Relaxed structures: amorphous SiO2/HfO2 with an oxide layer of 75% Zr and 25% W

Each slab has the added oxide between SiO2 below and HfO2 above. Learned potentials melted, quenched and relaxed it. DFT then relaxed only its middle, for up to 12 steps.

A slab (Hf24O114Si24W2Zr6), relaxed in r2SCAN:
170
Lattice="10.5 0 0 0 10.5 0 0 0 30" pbc="T T F"
O 6.88 1.986 5.447
O 9.453 3.037 5.437
O 0.9 5.006 5.54
O 8.8 5.603 5.661
O 7.811 8.13 5.682
O 8.746 0.333 5.82
O 3.539 5.602 5.838
O 6.226 5.941 5.94
Si 8.409 1.913 6.023
O 4.389 0.881 6.099
O 4.967 3.49 6.146
Si 9.922 4.499 6.057
O 1.839 7.519 6.051
Si 2.026 5.938 6.304
Si 7.684 6.596 6.283
Si 5.539 1.998 6.37
O 10.185 8.838 6.369
Si 8.664 9.329 6.43
O 2.057 10.131 6.351
Si 4.941 5.082 6.457
Si 1.22 8.806 6.794
Si 3.386 0.126 7.141
O 8.416 2.32 7.594
O 10.035 4.465 7.686
O 3.985 9.291 7.827
O 5.978 1.661 7.916
O 1.813 5.718 7.905
O 7.998 6.759 7.898
O 8.048 9.364 7.95
O 4.933 5.23 8.06
O 3.024 1.074 8.384
O 1.264 8.725 8.415
O 1.68 3.224 8.483
Si 0.859 4.606 8.6
O 5.887 7.891 8.609
Si 7.259 2.281 8.709
Si 7.469 8.053 8.75
Si 4.512 8.521 9.128
Si 2.769 2.354 9.292
O 6.733 3.695 9.307
Si 5.247 4.346 9.368
O 9.393 7.853 9.458
O 4.118 3.196 9.567
Si 0.106 8.846 9.553
O 10.159 10.441 9.578
O 3.586 7.308 9.692
O 7.813 1.375 9.906
O 0.53 4.994 10.122
O 7.284 8.383 10.396
Si 9.169 0.776 10.535
O 4.715 9.468 10.499
O 5.168 5.348 10.638
O 2.17 1.918 10.746
Si 3.988 6.401 10.972
O 0.764 8.543 11.052
O 10.022 2.006 11.156
O 2.724 5.576 11.509
Si 1.174 5.163 11.587
Si 0.983 2.223 11.789
Si 7.875 8.918 11.767
O 8.652 10.34 11.752
Si 5.012 8.941 12.002
O 4.53 7.397 12.147
Si 0.049 7.834 12.308
O 1.063 3.743 12.351
O 0.381 6.26 12.452
O 8.938 7.939 12.513
O 6.5 9.113 12.644
O 1.117 1.312 13.145
O 4.12 9.787 13.128
O 0.738 8.57 13.612
O 5.896 1.857 13.944
Si 3.961 9.697 14.693
Zr 1.036 1.815 14.997
O 2.267 3.373 15.133
O 4.786 4.477 15.145
O 2.729 0.142 15.299
O 9.887 2.909 15.255
O 3.456 8.249 15.304
Zr 1.248 8.877 15.394
W 6.104 1.534 15.579
O 5.161 10.298 15.663
O 7.72 0.821 15.94
O 0.173 0.042 15.992
O 6.949 3.263 16.108
W 6.065 5.092 16.167
O 7.96 5.574 16.293
O 0.394 7.386 16.294
O 5.588 6.837 16.362
O 4.626 2.075 16.72
Hf 3.21 3.643 16.721
Zr 9.004 3.599 16.8
O 2.76 5.621 17.085
O 8.588 8.761 17.056
Zr 9.065 0.116 17.306
O 2.077 1.911 17.251
Hf 9.246 6.948 17.251
Zr 3.755 7.314 17.272
Hf 3.461 0.364 17.449
O 2.449 8.997 17.492
O 10.311 4.995 17.575
O 5.347 4.641 17.78
O 9.834 2.173 17.9
O 4.98 10.262 18.571
O 2.388 3.733 18.912
O 7.732 3.998 18.908
O 7.778 0.397 18.996
Hf 1.211 5.478 18.961
O 7.976 6.87 19.022
O 0.02 7.277 18.982
O 10.399 10.398 19.001
O 2.5 7.101 19.051
O 5 7.195 19.065
O 2.366 0.279 19.195
Zr 1.057 1.802 19.179
Hf 6.405 5.603 19.358
Hf 1.362 8.954 19.359
Hf 6.018 0.431 20.091
O 4.791 2.084 20.154
O 10.107 5.093 20.314
O 9.909 1.972 20.516
Hf 8.658 3.537 20.586
O 4.802 5.176 20.57
Hf 9.191 6.94 20.628
Hf 8.967 0.085 20.66
Hf 3.576 3.469 20.674
Hf 3.682 6.949 20.686
O 2.266 5.467 20.946
O 9.88 8.807 20.852
O 7.393 1.866 21.032
O 2.025 2.2 20.978
O 2.427 8.677 20.99
O 7.169 9.373 20.984
O 7.564 5.435 21.062
O 0.434 0.169 22.608
O 5.685 0.171 22.612
O 0.433 3.664 22.604
O 5.684 3.669 22.612
O 0.431 7.168 22.604
O 5.684 7.169 22.611
O 2.964 0.168 22.803
O 8.214 0.174 22.806
O 2.964 3.671 22.799
O 8.213 3.671 22.805
O 2.963 7.169 22.804
O 8.213 7.172 22.811
Hf 1.849 1.918 23.085
Hf 7.098 1.922 23.095
Hf 1.851 5.417 23.086
Hf 7.101 5.421 23.096
Hf 1.851 8.919 23.087
Hf 7.102 8.923 23.094
Hf 4.436 0.169 24.195
Hf 9.688 0.171 24.195
Hf 4.434 3.669 24.195
Hf 9.689 3.669 24.193
Hf 4.437 7.168 24.196
Hf 9.691 7.169 24.195
O 0.486 1.92 24.564
O 3.292 1.921 24.611
O 5.734 1.919 24.571
O 8.543 1.922 24.619
O 0.487 5.417 24.561
O 3.292 5.418 24.616
O 5.735 5.42 24.57
O 8.545 5.42 24.622
O 0.487 8.914 24.563
O 3.292 8.92 24.617
O 5.735 8.918 24.567
O 8.545 8.925 24.621

A slab (Hf24O114Si24W2Zr6), relaxed in r2SCAN:
170
Lattice="10.5 0 0 0 10.5 0 0 0 30" pbc="T T F"
O 8.882 0.385 5.221
O 0.942 1.291 5.314
O 3.593 0.827 5.448
O 0.524 9.231 5.443
O 6.196 0.616 5.533
O 0.556 6.672 5.675
Si 10.387 0.167 5.801
O 7.774 2.646 6.014
O 2.601 3.229 5.956
Si 7.65 1.052 6.067
Si 2.325 1.642 6.057
O 9.667 4.363 6.172
O 2.803 8.039 6.18
Si 1.197 8.036 6.296
Si 4.857 0.524 6.432
O 7.023 5.058 6.437
O 5.389 7.23 6.363
Si 0.125 5.529 6.742
Si 8.195 3.984 6.793
O 4.294 5.002 6.768
Si 5.708 5.776 7.025
Si 4.173 8.086 7.04
O 4.696 9.592 7.133
Si 2.924 4.26 7.171
O 10.269 0.291 7.411
O 1.544 5.079 7.402
O 7.701 0.554 7.619
O 2.305 1.253 7.66
O 4.858 1.587 7.689
O 9.619 6.216 7.835
O 0.794 8.129 7.893
O 8.791 8.791 8.315
Si 8.999 10.402 8.321
O 8.339 3.732 8.39
O 3.883 7.493 8.534
Si 3.509 1.893 8.567
O 3.242 3.494 8.576
O 5.988 5.991 8.612
Si 9.894 7.629 8.572
Si 5.001 6.857 9.542
O 9.47 0.292 9.819
O 3.685 1.189 9.96
Si 7.947 3.8 9.95
O 5.833 8.122 10.084
O 9.855 7.623 10.234
O 6.369 3.799 10.425
O 8.74 2.577 10.584
O 8.614 5.095 10.65
O 4.552 5.807 10.705
Si 9.649 1.359 11.026
O 3.168 9.388 11.2
Si 3.947 0.319 11.261
O 0.722 1.778 11.399
Si 5.546 4.759 11.503
Si 6.096 8.83 11.502
O 5.53 10.4 11.464
Si 9.236 7.999 11.71
O 7.705 8.674 11.747
Si 8.257 5.337 12.22
O 6.669 5.693 12.242
O 9.018 0.77 12.365
O 3.246 1.302 12.394
Si 3.39 8.341 12.446
O 5.014 8.127 12.537
O 9.148 6.623 12.622
O 2.425 7.055 12.556
Si 1.698 1.793 12.714
O 4.809 3.891 12.652
O 10.27 8.811 12.671
O 8.497 4.044 13.151
O 1.827 3.286 13.426
O 2.685 9.147 13.688
O 6.12 1.444 13.837
O 1.121 0.826 13.865
Hf 9.72 0.008 13.993
Zr 1.224 7.572 14.125
Hf 4.685 2.935 14.4
O 7.859 9.733 14.666
Si 1.678 4.071 14.847
O 1.124 5.605 14.786
O 4.979 9.471 14.933
W 6.312 0.081 14.996
Zr 8.192 3.437 15.01
O 0.288 9.159 15.108
O 3.72 1.369 15.164
O 9.246 1.658 15.187
Zr 2.716 10.209 15.427
O 6.216 3.376 15.605
O 3.154 3.962 15.583
O 8.745 5.146 15.687
O 6.203 6.495 15.805
O 0.564 3.508 15.911
O 2.429 7.846 15.86
O 6.299 0.851 16.613
O 1.136 0.37 16.694
O 10.162 7.326 16.695
Zr 10.282 5.459 16.825
Zr 10.325 1.875 17.133
Hf 10.497 9.196 17.189
O 3.674 9.756 17.213
O 8.56 3.07 17.321
O 9.115 0.177 17.54
W 6.131 6.37 17.497
O 4.208 5.689 17.582
Zr 3.201 7.556 17.698
Hf 3.204 3.931 17.846
Hf 6.656 2.65 17.904
O 4.563 2.365 18.002
O 1.761 5.511 17.991
O 6.412 4.599 18.093
O 7.719 7.062 18.084
O 5.182 7.873 18.12
O 1.626 2.572 18.156
O 1.582 8.727 18.334
Hf 4.611 0.39 18.477
O 9.822 5.405 18.862
O 6.523 0.483 19.002
O 9.751 8.97 19.219
O 9.851 1.96 19.276
Hf 8.47 0.128 19.555
Hf 8.729 7.231 19.846
O 3.266 0.475 19.922
O 7.326 2.591 19.859
Hf 8.96 3.824 19.881
O 3.042 3.969 19.899
Hf 1.423 5.54 20.04
O 2.857 7.269 19.963
Hf 1.364 2.024 20.117
O 7.503 8.922 20.25
O 7.696 5.495 20.336
Hf 1.208 8.867 20.273
O 0.64 0.239 20.556
O 0.437 3.831 20.622
O 0.239 7.105 20.602
O 4.955 2.092 21.347
O 4.948 5.593 21.314
O 4.921 9.089 21.322
O 8.347 0.461 21.691
O 8.424 3.659 21.834
Hf 4.005 0.343 21.91
O 2.483 2.113 21.896
Hf 3.989 3.85 21.869
O 2.461 5.569 21.901
Hf 3.969 7.324 21.854
O 8.343 7.331 21.879
O 2.477 9.055 21.915
Hf 6.874 2.08 22.176
Hf 6.874 5.583 22.176
Hf 6.874 9.081 22.179
O 5.984 0.331 22.801
O 10.46 2.071 22.833
O 5.986 3.831 22.794
O 10.459 5.576 22.835
O 5.984 7.331 22.803
O 10.458 9.075 22.844
Hf 9.396 0.329 23.549
Hf 9.398 3.829 23.536
Hf 9.396 7.329 23.545
O 3.037 0.327 23.722
O 3.039 3.831 23.721
O 3.041 7.329 23.732
Hf 1.71 2.076 23.769
Hf 1.711 5.577 23.771
Hf 1.711 9.075 23.774
O 8.182 2.079 23.895
O 8.18 5.573 23.891
O 8.18 9.075 23.902
O 0.671 0.329 24.618
O 0.671 3.824 24.609
O 0.67 7.323 24.616

A slab (Hf24O114Si24W2Zr6), relaxed in r2SCAN:
170
Lattice="10.5 0 0 0 10.5 0 0 0 30" pbc="T T F"
O 8.595 2.858 5.383
O 10.207 0.818 5.647
O 0.786 3.398 5.559
O 5.875 2.416 5.704
O 2.65 5.409 5.721
O 3.262 2.797 5.858
O 3.583 8.041 5.931
O 1.741 9.798 5.923
Si 10.053 2.413 5.985
O 4.184 0.282 6.143
Si 7.246 3.088 6.284
Si 2.167 3.931 6.262
O 9.866 8.601 6.341
Si 4.482 1.883 6.388
O 5.073 6.066 6.495
Si 3.532 6.531 6.535
O 7.477 7.368 6.533
Si 3.209 9.513 6.519
Si 0.245 10.005 6.457
O 7.181 4.684 6.566
Si 6.567 6.095 7.07
Si 8.673 8.107 7.365
O 10.048 2.59 7.595
O 7.49 2.323 7.693
O 2.063 4.099 7.897
O 4.572 2.184 7.977
O 0.291 10.341 8.047
O 2.935 6.519 8.056
O 3.147 9.309 8.121
O 8.343 9.506 8.16
Si 8.811 2.454 8.615
O 8.938 7.068 8.634
O 6.499 6.269 8.691
Si 2.335 5.307 8.967
Si 9.527 10.202 9.057
O 5.228 0.004 9.356
Si 4.451 1.464 9.404
O 8.948 1.138 9.517
Si 3.751 9.777 9.533
O 8.949 3.735 9.575
O 1.022 5.831 9.748
Si 7.685 6.765 9.687
O 3.008 0.736 9.778
O 3.4 4.862 10.094
O 10.108 9.531 10.367
O 4.808 2.453 10.602
O 3.769 8.677 10.701
O 7.756 5.537 10.842
O 7.378 7.873 10.789
Si 8.77 4.27 11.069
Si 0.728 6.054 11.333
O 10.076 4.971 11.728
Si 3.497 5.235 11.669
O 0.408 7.575 11.671
Si 0.086 9.158 11.841
O 4.576 6.444 11.863
O 8.129 3.144 12.006
Si 4.387 2.48 12.174
O 2.035 5.665 12.199
Si 4.234 8.071 12.154
O 1.318 10.084 12.411
O 3.951 3.987 12.528
O 3.177 1.491 12.553
Zr 6.929 6.919 12.59
O 5.661 8.439 12.788
O 5.778 2.285 12.935
O 9.39 9.309 12.89
Si 7.053 3.236 13.237
O 3.056 8.227 13.182
Si 2.018 0.719 13.391
O 6.907 4.867 13.519
O 0.774 1.665 13.903
O 8.125 7.367 14.029
O 0.319 7.31 14.525
O 2.717 0.086 14.711
O 7.537 2.703 14.653
W 9.184 8.883 14.739
Zr 2.027 8.52 14.856
O 7.973 10.126 15.043
O 1.682 3.819 15.143
O 0.242 9.689 15.181
O 9.759 4.125 15.429
W 0.325 2.501 15.524
Zr 0.837 5.585 15.458
O 2.726 6.618 15.461
Hf 7.53 4.475 15.776
O 9.327 1.661 16.099
O 5.722 5.2 16.111
O 5.469 0.239 16.176
Zr 7.286 1.051 16.52
O 8.963 8.192 16.483
O 2.788 8.898 16.738
Zr 3.67 0.443 16.865
O 3.87 2.385 16.869
O 1.216 1.958 16.96
O 6.877 3.04 17.062
O 8.479 5.721 17.058
O 1.087 6.096 17.319
Hf 4.942 3.917 17.38
Hf 3.078 6.92 17.435
Si 8.565 7.191 17.662
O 7.35 0.116 18.27
O 3.486 5.073 18.266
O 7.298 7.65 18.548
O 4.655 0.193 18.77
O 2.134 0.355 18.835
O 9.749 7.352 18.836
O 4.525 7.76 18.753
O 10.061 0.329 18.869
O 0.282 3.899 18.853
O 1.955 7.517 19.097
Hf 0.791 2.042 19.179
Hf 6.082 9.22 19.161
O 5.516 3.945 19.279
Hf 0.696 5.709 19.387
Zr 0.882 9.29 19.418
O 2.55 2.439 20.154
O 7.765 2.199 20.279
Hf 3.551 0.542 20.419
Hf 8.733 0.495 20.42
Hf 3.708 4.134 20.415
O 7.549 5.636 20.537
Hf 3.517 7.485 20.545
O 2.292 5.588 20.61
Hf 8.499 7.331 20.594
O 7.523 9.254 20.598
Hf 6.853 3.807 20.746
O 2.365 9.331 20.795
O 10.325 1.843 20.919
O 4.872 9.228 20.922
O 10.085 9.192 20.941
O 4.794 5.808 21.039
O 10.11 6.068 20.994
O 4.951 2.381 21.069
O 3.614 0.503 22.625
O 8.864 0.508 22.619
O 3.61 4.006 22.622
O 8.859 4.008 22.62
O 3.613 7.506 22.625
O 8.862 7.5 22.622
O 0.89 0.501 22.821
O 6.141 0.503 22.811
O 0.888 4.003 22.825
O 6.137 4.003 22.813
O 0.889 7.496 22.823
O 6.139 7.503 22.813
Hf 5.024 2.252 23.103
Hf 10.275 2.252 23.106
Hf 10.273 5.75 23.112
Hf 5.023 5.753 23.102
Hf 10.277 9.25 23.106
Hf 5.023 9.253 23.107
Hf 2.361 0.5 24.21
Hf 7.611 0.503 24.202
Hf 2.362 4 24.211
Hf 7.608 4.002 24.204
Hf 2.361 7.499 24.212
Hf 7.608 7.501 24.204
O 1.212 2.251 24.637
O 3.654 2.252 24.576
O 6.46 2.252 24.63
O 8.902 2.255 24.575
O 1.214 5.75 24.643
O 3.657 5.753 24.579
O 6.461 5.753 24.628
O 8.902 5.752 24.584
O 1.212 9.249 24.635
O 3.654 9.255 24.582
O 6.462 9.253 24.63
O 8.902 9.255 24.573

A slab (Hf24O114Si24W2Zr6), relaxed in r2SCAN:
170
Lattice="10.5 0 0 0 10.5 0 0 0 30" pbc="T T F"
O 2.804 2.815 5.497
O 8.186 3.61 5.479
O 5.684 2.677 5.645
O 4.209 0.537 5.708
O 9.304 6.249 5.735
O 0.268 4.088 5.819
O 7.726 0.898 5.863
O 0.856 7.983 5.92
Si 4.201 2.12 6.071
O 6.186 9.282 6.141
Si 7.235 2.443 6.153
Si 9.264 4.665 6.152
O 3.549 8.567 6.228
O 8.827 8.846 6.162
Si 1.425 3.113 6.389
Si 9.853 7.605 6.471
Si 4.667 9.713 6.529
Si 7.643 9.903 6.554
O 0.707 1.694 6.783
Si 2.077 8.446 6.904
O 1.689 9.894 7.508
O 4.124 2.274 7.676
O 8.797 4.752 7.707
O 7.365 2.613 7.776
O 1.978 3.761 7.774
Si 0.971 0.713 8.066
O 2.145 7.383 8.136
O 10.065 7.369 8.098
O 4.688 10.034 8.118
O 7.71 10.076 8.165
Si 2.926 2.761 8.643
Si 7.881 3.848 8.693
O 10.11 0.345 8.829
O 6.534 4.86 8.927
O 5.198 7.503 8.992
O 1.993 1.491 9.073
Si 0.854 7.152 9.101
Si 8.727 10.277 9.391
Si 5.006 9.106 9.461
Si 5.852 6.135 9.687
O 0.767 5.746 9.856
O 3.512 3.442 9.951
O 8.447 3.345 10.111
O 0.994 8.324 10.233
O 8.82 8.855 10.165
O 8.126 0.807 10.442
O 3.869 9.72 10.439
O 7.189 6.703 10.494
O 6.293 9.219 10.479
O 4.65 5.653 10.664
Si 7.523 8.285 10.953
Si 7.954 2.192 11.2
Si 3.706 4.432 11.202
O 6.407 2.493 11.529
Si 0.794 5.462 11.47
O 2.252 4.864 11.769
O 9.929 4.74 11.879
Si 1.137 8.33 11.853
Si 3.44 10.013 11.975
O 2.213 0.608 12.146
O 0.617 6.869 12.303
O 2.685 8.572 12.326
O 4.43 3.739 12.439
Zr 8.385 5.909 12.46
O 7.898 7.925 12.46
O 8.653 2.094 12.65
O 0.258 9.485 12.589
Si 5.956 3.39 12.823
O 6.877 4.737 12.82
O 4.547 0.023 13.015
Si 1.161 0.157 13.304
O 0.212 1.338 13.863
O 6.078 2.595 14.235
O 7.569 0.192 14.326
O 8.98 6.162 14.286
W 8.939 1.369 14.442
O 1.868 10.119 14.634
O 4.269 5.441 14.724
Zr 4.783 1.011 14.792
O 3.506 2.642 14.79
O 8.581 2.866 15.28
O 5.467 9.415 15.343
Zr 4.984 7.284 15.384
Si 3.764 4.083 15.478
O 7.331 7.757 15.746
O 3.165 7.904 15.883
O 9.308 0.453 16.097
W 8.678 6.358 16.071
O 7.266 5.124 16.253
Zr 7.251 9.735 16.26
O 9.857 4.927 16.426
Zr 2.326 9.515 16.45
O 3.649 0.524 16.517
O 2.52 4.431 16.51
O 9.902 7.696 16.452
O 6.147 1.189 16.626
O 4.975 3.818 16.589
Zr 6.961 3.182 16.677
O 5.322 6.803 17.154
Hf 0.849 4.355 17.51
O 0.817 2.342 17.912
O 8.506 2.313 18.036
O 0.813 9.622 17.972
O 8.41 6.584 18.142
O 6.019 9.44 18.127
O 8.624 9.618 18.215
Hf 4.679 0.672 18.334
Hf 9.99 0.87 18.309
O 0.665 6.251 18.336
O 3.46 9.403 18.411
O 3.667 2.494 18.5
Hf 4.481 4.464 18.529
O 3.319 6.172 18.516
Hf 10.015 7.907 18.524
O 6.303 3.432 18.652
Hf 4.824 7.699 18.862
O 5.7 5.777 19.457
O 1.168 4.237 19.608
O 6.26 0.931 19.729
Hf 2.173 2.478 19.847
Hf 7.359 9.673 19.829
O 0.928 0.81 19.924
Hf 7.611 2.546 19.858
Hf 1.981 6.168 19.938
Hf 7.55 6.208 19.921
Hf 2.092 9.618 19.938
O 0.924 7.98 20.083
O 8.827 0.848 20.24
O 6.306 7.999 20.197
O 3.516 0.717 20.296
O 8.457 4.382 20.341
O 8.816 7.905 20.32
O 3.545 4.26 20.377
O 3.449 7.851 20.431
O 2.328 2.594 22.009
O 7.579 2.602 22.012
O 2.334 6.1 22.008
O 7.582 6.098 22.013
O 2.332 9.605 22.012
O 7.583 9.599 22.013
O 4.857 2.597 22.206
O 10.107 2.6 22.208
O 4.86 6.1 22.209
O 10.11 6.098 22.202
O 4.861 9.6 22.203
O 10.109 9.599 22.21
Hf 3.742 0.848 22.496
Hf 8.995 0.848 22.496
Hf 3.746 4.348 22.492
Hf 8.993 4.349 22.496
Hf 8.995 7.848 22.497
Hf 3.747 7.85 22.494
Hf 1.08 2.597 23.595
Hf 6.328 2.598 23.596
Hf 1.081 6.097 23.591
Hf 6.332 6.098 23.599
Hf 1.081 9.598 23.598
Hf 6.33 9.598 23.596
O 2.374 0.85 23.972
O 5.181 0.848 24.022
O 10.432 0.849 24.023
O 7.622 0.851 23.967
O 2.375 4.348 23.962
O 5.183 4.348 24.021
O 7.625 4.35 23.971
O 10.434 4.351 24.021
O 7.625 7.848 23.969
O 10.434 7.846 24.022
O 2.375 7.85 23.963
O 5.184 7.852 24.024

A slab (Hf24O114Si24W2Zr6), relaxed in r2SCAN:
170
Lattice="10.5 0 0 0 10.5 0 0 0 30" pbc="T T F"
O 7.322 1.73 5.494
O 6.641 9.567 5.574
O 9.236 10.458 5.603
O 0.609 8.67 5.719
O 7.77 4.581 5.812
O 7.495 7.1 5.76
Si 7.697 0.242 6.046
O 1.306 0.767 5.963
O 10.034 6.24 6.025
O 2.22 6.694 6.219
O 4.83 7.526 6.162
Si 6.352 8.117 6.306
Si 0.179 10.134 6.257
O 3.028 2.708 6.433
Si 7.357 3.101 6.401
Si 8.454 5.959 6.402
O 4.219 4.967 6.522
Si 0.727 7.261 6.52
Si 3.73 6.478 6.786
O 5.844 3.1 7.018
Si 1.938 1.7 7.135
Si 4.263 3.494 7.189
O 8.655 2.882 7.329
O 7.672 0.173 7.68
O 0.671 2.4 7.935
O 6.643 8.289 7.889
O 0.143 10.117 7.888
O 8.443 6.073 8.035
O 0.541 7.594 8.12
O 2.887 0.908 8.221
O 3.634 6.554 8.384
Si 9.725 2.888 8.517
Si 7.491 9.409 8.689
O 3.903 3.24 8.781
Si 0.024 8.908 8.968
O 8.903 8.773 9.124
O 10.012 4.357 9.151
Si 3.54 1.776 9.411
Si 9.137 5.709 9.48
O 9.211 1.831 9.683
O 4.85 1.036 9.946
Si 3.886 6.487 9.98
O 6.792 9.815 10.037
O 5.283 5.707 10.2
O 10.127 6.671 10.354
O 7.861 5.616 10.458
O 0.593 9.025 10.468
O 2.424 1.823 10.562
O 2.69 5.662 10.736
O 4.059 7.935 10.766
Si 6.001 0.426 10.859
O 7.014 1.653 11.213
Si 8.648 1.897 11.209
Si 6.505 5.924 11.238
Si 0.109 7.787 11.448
O 9.169 3.374 11.677
O 6.346 7.427 11.899
Si 5.016 8.385 12.024
Si 2.68 2.086 12.129
O 5.398 9.979 12.05
O 4.05 2.972 12.193
Si 1.929 5.797 12.165
O 0.49 5.062 12.349
O 1.456 7.345 12.271
O 9.159 0.98 12.447
O 6.425 4.866 12.444
O 1.257 2.685 12.631
O 9.495 8.106 12.573
Si 10.436 3.594 12.663
O 2.969 0.827 13.078
O 2.868 5.187 13.347
Zr 5.389 3.615 13.493
O 4.317 8.098 13.469
O 6.83 2.388 14.079
O 9.754 3.317 14.14
Zr 8.505 1.45 14.318
Zr 9.135 7.84 14.509
O 7.948 10.077 14.806
O 3.597 3.089 14.899
O 5.109 5.15 14.9
Hf 3.248 0.967 15.009
O 9.649 6.05 14.975
Si 3.662 8.144 14.958
O 2.687 9.438 15.096
O 0.945 0.83 15.232
W 2.967 4.878 15.264
O 2.839 6.783 15.277
O 5.098 0.38 15.396
O 7.344 7.686 15.502
O 1.301 4.442 15.711
O 10.396 8.868 15.697
Zr 9.675 4.235 15.96
O 4.916 8.107 16.052
Hf 6.455 9.659 16.054
Zr 6.21 6.202 16.201
O 8.867 2.158 16.301
O 7.833 4.957 16.536
W 0.988 10.047 16.495
O 2.605 0.893 17.019
O 3.61 4.961 16.976
O 1.996 8.801 17.388
O 7.315 0.031 17.628
O 10.389 0.075 17.946
O 9.914 3.761 18.134
Hf 8.493 1.513 18.228
O 6.417 6.304 18.172
O 9.477 6.595 18.436
O 4.639 10.136 18.532
O 4.645 3.125 18.589
O 7.441 3.183 18.583
Hf 8.132 5.139 18.668
Hf 3.451 1.421 18.765
O 3.893 6.784 18.875
Hf 3.254 4.754 18.953
Hf 3.183 8.664 18.98
O 2.127 2.93 19.22
O 2.24 0.102 19.708
O 1.449 5.303 19.68
Hf 0.333 3.478 19.9
O 1.468 8.251 19.926
O 7.144 1.239 20.027
Hf 0.06 6.81 20.029
O 6.83 8.368 19.968
O 9.922 1.537 20.136
Zr 6.01 3.081 20.096
Hf 5.651 6.766 20.062
Hf 0.364 10.097 20.065
Hf 5.962 10.109 20.105
O 6.875 5.052 20.286
O 9.521 4.963 20.537
O 4.561 1.447 20.564
O 4.376 4.888 20.576
O 4.394 8.557 20.64
O 9.598 8.594 20.583
O 0.325 3.231 22.205
O 5.573 3.236 22.198
O 0.327 6.737 22.204
O 5.575 6.732 22.196
O 0.326 10.233 22.209
O 5.575 10.233 22.198
O 3.044 3.234 22.39
O 8.299 3.235 22.398
O 3.049 6.734 22.398
O 8.297 6.737 22.393
O 3.048 10.237 22.391
O 8.3 10.234 22.398
Hf 4.164 1.486 22.677
Hf 9.416 1.485 22.69
Hf 4.161 4.983 22.68
Hf 9.412 4.987 22.683
Hf 4.164 8.486 22.678
Hf 9.416 8.484 22.689
Hf 1.578 3.232 23.788
Hf 6.825 3.234 23.785
Hf 1.578 6.734 23.789
Hf 6.825 6.733 23.783
Hf 1.582 10.233 23.79
Hf 6.828 10.232 23.784
O 0.283 1.485 24.166
O 2.727 1.484 24.207
O 5.532 1.487 24.151
O 7.973 1.484 24.211
O 0.28 4.988 24.156
O 2.722 4.98 24.209
O 5.528 4.985 24.155
O 7.97 4.987 24.207
O 0.286 8.483 24.164
O 2.728 8.487 24.207
O 5.532 8.485 24.152
O 7.974 8.482 24.211
